Relaxed structures: P6/mmm YCo5(10-10) on R-3 CaPtF6(01-12)

3 cells of YCo5(10-10) on 2 of CaPtF6(01-12), with [1-210] along [2-1-10]; the film is strained by +3.0% and −0.9% in the plane and −1.1% along its normal. The learned potential PET-MAD placed the film on the substrate, for up to three pairs of terminations. DFT then relaxed up to 6 Å on each side of the interface, with the rest of the substrate held and the rest of the film rigid, and the same atoms of each slab alone.

The strained slab of P6/mmm YCo5(10-10) alone (45 Co and 9 Y atoms), relaxed in r2SCAN+rVV10:
54
Lattice="5.0675 0 0 0 11.555 0 0 0 25.6" pbc="T T F"
Y 3.363 1.759 7.188
Y 3.363 5.61 7.188
Y 3.363 9.462 7.188
Co 0.829 3.684 7.309
Co 0.829 7.536 7.309
Co 0.829 11.388 7.309
Co 0.829 1.758 8.572
Co 0.829 5.61 8.572
Co 0.829 9.462 8.572
Co 2.11 3.684 9.289
Co 4.616 3.684 9.289
Co 2.11 7.536 9.289
Co 4.616 7.536 9.289
Co 2.11 11.387 9.289
Co 4.616 11.388 9.289
Co 3.363 1.758 9.885
Co 3.363 5.61 9.885
Co 3.363 9.462 9.885
Y 0.829 1.758 11.402
Co 3.363 3.684 11.395
Y 0.829 5.61 11.402
Co 3.363 7.536 11.395
Y 0.829 9.462 11.402
Co 3.363 11.387 11.395
Co 3.363 1.758 12.8
Co 3.363 5.61 12.8
Co 3.363 9.462 12.8
Co 2.096 3.684 13.502
Co 4.63 3.684 13.502
Co 2.096 7.536 13.502
Co 4.63 7.536 13.502
Co 2.096 11.387 13.502
Co 4.63 11.387 13.502
Co 0.829 1.758 14.205
Co 0.829 5.61 14.205
Co 0.829 9.462 14.205
Y 3.363 1.758 15.609
Co 0.829 3.684 15.609
Y 3.363 5.61 15.609
Co 0.829 7.536 15.609
Y 3.363 9.462 15.609
Co 0.829 11.387 15.609
Co 0.829 1.758 17.014
Co 0.829 5.61 17.014
Co 0.829 9.462 17.014
Co 2.096 3.684 17.716
Co 4.63 3.684 17.716
Co 2.096 7.536 17.716
Co 4.63 7.536 17.716
Co 2.096 11.387 17.716
Co 4.63 11.387 17.716
Co 3.363 1.758 18.419
Co 3.363 5.61 18.419
Co 3.363 9.462 18.419
